Relaxed structures from a DFT study of these cases:
- cleavage on the (111) plane of Au (Fm-3m)
- the (111) surface of Au (Fm-3m); cut between atomic planes 2.38 Å apart

They can include metastable forms, forms that only their symmetry keeps from distorting, and reference structures, such as a clean host or a free molecule. Many lattices were held, and may come from another functional. Learned potentials proposed many of the starting structures, and made any amorphous part.

A slab (7 Au atoms), relaxed in r2SCAN with the first atom held:
7
Lattice="2.9168 0 0 1.4584 2.5261 0 0 0 26.8" pbc="T T F"
Au 1.461 0.843 13.395
Au 1.461 0.843 6.248
Au 2.919 1.685 8.653
Au 0.002 0.001 11.019
Au 2.919 1.685 15.771
Au 0.002 0.001 18.136
Au 1.461 0.843 20.542
